Relaxed point defects in Bi2SeO5 (Aem2)

Each is one defect in a periodic cell, named by the atoms that it adds and removes. Nearby atoms may have rearranged, and its site needn't be the most stable one. Unless it was free, the lattice is the bulk crystal's, which may come from another functional.

Se in place of one Bi atom (Bi23O60Se13, charge +2, atomic moments summing to 0.9 μB), relaxed in r2SCAN+rVV10:
96
Lattice="-11.3243 0 0 0 8.1218 8.2126 0 8.1218 -8.2126" pbc="T T T"
O -11.323 8.184 -6.889
Se -4.118 9.556 -5.786
Se -7.265 6.715 -5.744
Bi -1.286 6.761 -5.728
Bi -10.006 9.347 -5.592
O -8.78 7.187 -5.075
O -2.725 9.012 -4.982
O -4.847 10.639 -4.659
O -6.581 5.744 -4.525
O -0.119 10.73 -4.451
O -11.295 5.42 -4.412
O -11.314 8.077 -4.156
O -7.899 10.688 -4.168
O -3.282 5.524 -3.986
O -9.09 4.043 -3.518
O -2.299 12.18 -3.456
Se -4.065 6.712 -2.98
Se -7.261 9.523 -3.05
Bi -7.123 4.059 -2.858
Bi -1.301 4.063 -2.895
Bi -10.053 6.652 -2.927
Bi -1.256 9.484 -2.944
Bi -4.306 12.182 -2.877
Bi -9.976 12.183 -2.771
O -8.756 9.043 -2.378
O -2.681 7.307 -2.175
O -4.834 2.372 -1.808
O -0.207 2.615 -1.779
O -0.205 5.507 -1.775
O -4.836 5.757 -1.803
O -6.55 10.503 -1.843
O -6.556 13.854 -1.836
O -11.233 10.774 -1.674
O -11.224 13.594 -1.669
O -7.986 2.486 -1.359
O -7.99 5.625 -1.354
O -0.006 8.112 -1.419
O -3.387 10.661 -1.354
O -3.394 13.7 -1.352
O -2.344 4.07 -0.928
O -9.034 12.164 -0.762
Se -7.234 1.379 -0.27
Bi -1.286 1.397 -0.283
Se -7.239 6.74 -0.272
Bi -1.288 6.724 -0.284
Se -4.058 9.504 -0.254
Se -4.051 14.864 -0.252
Bi -4.314 4.064 -0.219
Bi -10.033 9.486 -0.24
Bi -7.042 12.176 -0.191
Bi -10.034 14.889 -0.234
Bi -1.305 12.186 -0.06
O -2.581 8.948 0.403
O -2.566 15.411 0.396
O -8.623 0.794 0.519
Se -10.01 4.062 0.462
O -8.628 7.327 0.515
O -6.514 2.418 0.895
O -6.516 5.708 0.898
O -11.023 2.76 0.988
O -11.022 5.363 0.989
O -4.713 10.489 0.984
O -4.707 13.89 0.994
O -0.077 10.746 1.068
O -0.075 13.622 1.072
O -3.365 2.537 1.324
O -3.374 5.587 1.325
O -11.318 8.064 1.324
O -7.922 10.668 1.353
O -7.915 13.683 1.354
O -9.028 4.06 1.89
O -2.255 12.187 1.987
Se -4.112 6.692 2.435
Bi -6.897 4.062 2.542
Se -7.253 9.526 2.469
Bi -1.282 9.481 2.485
Bi -10.002 6.898 2.62
Bi -10.012 12.184 2.635
Bi -4.236 12.185 2.563
Bi -1.399 4.065 2.799
O -2.708 7.219 3.232
O -8.757 9.042 3.155
O -4.844 5.612 3.563
O -6.565 10.509 3.675
O -0.113 5.512 3.768
O -11.295 10.823 3.796
O -7.901 5.553 4.051
O -11.311 8.168 4.057
O -3.275 10.724 4.225
Se -7.262 6.717 5.17
Se -4.063 9.537 5.228
Bi -1.248 6.764 5.272
Bi -10.046 9.604 5.281
O -8.755 7.202 5.84
O -2.685 8.935 6.035
O -0.002 8.134 6.797
